Relaxed crystal structures

SrLuNi8B2 (P6/mmm), relaxed in r2SCAN:
{"group": "P6/mmm", "cell": {"a": 4.988, "c": 6.884}, "sites": [["Sr", "1a", 0, 0, 0], ["Lu", "1b", 0, 0, 0.5], ["Ni", "2c", "1/3", "2/3", 0], ["Ni", "6i", 0.5, 0, 0.297], ["B", "2d", "1/3", "2/3", 0.5]]}

LuTa3B8 (P6/mmm), relaxed in r2SCAN:
{"group": "P6/mmm", "cell": {"a": 3.114, "c": 13.567}, "sites": [["Lu", "1a", 0, 0, 0], ["Ta", "1b", 0, 0, 0.5], ["Ta", "2e", 0, 0, 0.2614], ["B", "4h", "1/3", "2/3", 0.1369], ["B", "4h", "1/3", "2/3", 0.3795]]}

LuTaW2B8 (P6/mmm), relaxed in r2SCAN:
{"group": "P6/mmm", "cell": {"a": 3.099, "c": 13.375}, "sites": [["Lu", "1a", 0, 0, 0], ["Ta", "1b", 0, 0, 0.5], ["W", "2e", 0, 0, 0.2622], ["B", "4h", "1/3", "2/3", 0.1375], ["B", "4h", "1/3", "2/3", 0.3782]]}

LuTa2WB8 (P6/mmm), relaxed in r2SCAN:
{"group": "P6/mmm", "cell": {"a": 3.111, "c": 13.451}, "sites": [["Lu", "1a", 0, 0, 0], ["W", "1b", 0, 0, 0.5], ["Ta", "2e", 0, 0, 0.2644], ["B", "4h", "1/3", "2/3", 0.138], ["B", "4h", "1/3", "2/3", 0.3817]]}

LuTa3B8 (P6/mmm), relaxed in r2SCAN:
{"group": "P6/mmm", "cell": {"a": 6.222, "c": 3.377}, "sites": [["Lu", "1a", 0, 0, 0], ["Ta", "3f", 0.5, 0, 0], ["B", "2d", "1/3", "2/3", 0.5], ["B", "6m", 0.1683, 0.3366, 0.5]]}

LuMo3B8 (P6/mmm), relaxed in r2SCAN:
{"group": "P6/mmm", "cell": {"a": 6.121, "c": 3.384}, "sites": [["Lu", "1a", 0, 0, 0], ["Mo", "3f", 0.5, 0, 0], ["B", "2d", "1/3", "2/3", 0.5], ["B", "6m", 0.1693, 0.3386, 0.5]]}

LuTa2VB8 (P6/mmm), relaxed in r2SCAN:
{"group": "P6/mmm", "cell": {"a": 3.087, "c": 13.313}, "sites": [["Lu", "1a", 0, 0, 0], ["V", "1b", 0, 0, 0.5], ["Ta", "2e", 0, 0, 0.2671], ["B", "4h", "1/3", "2/3", 0.1404], ["B", "4h", "1/3", "2/3", 0.389]]}
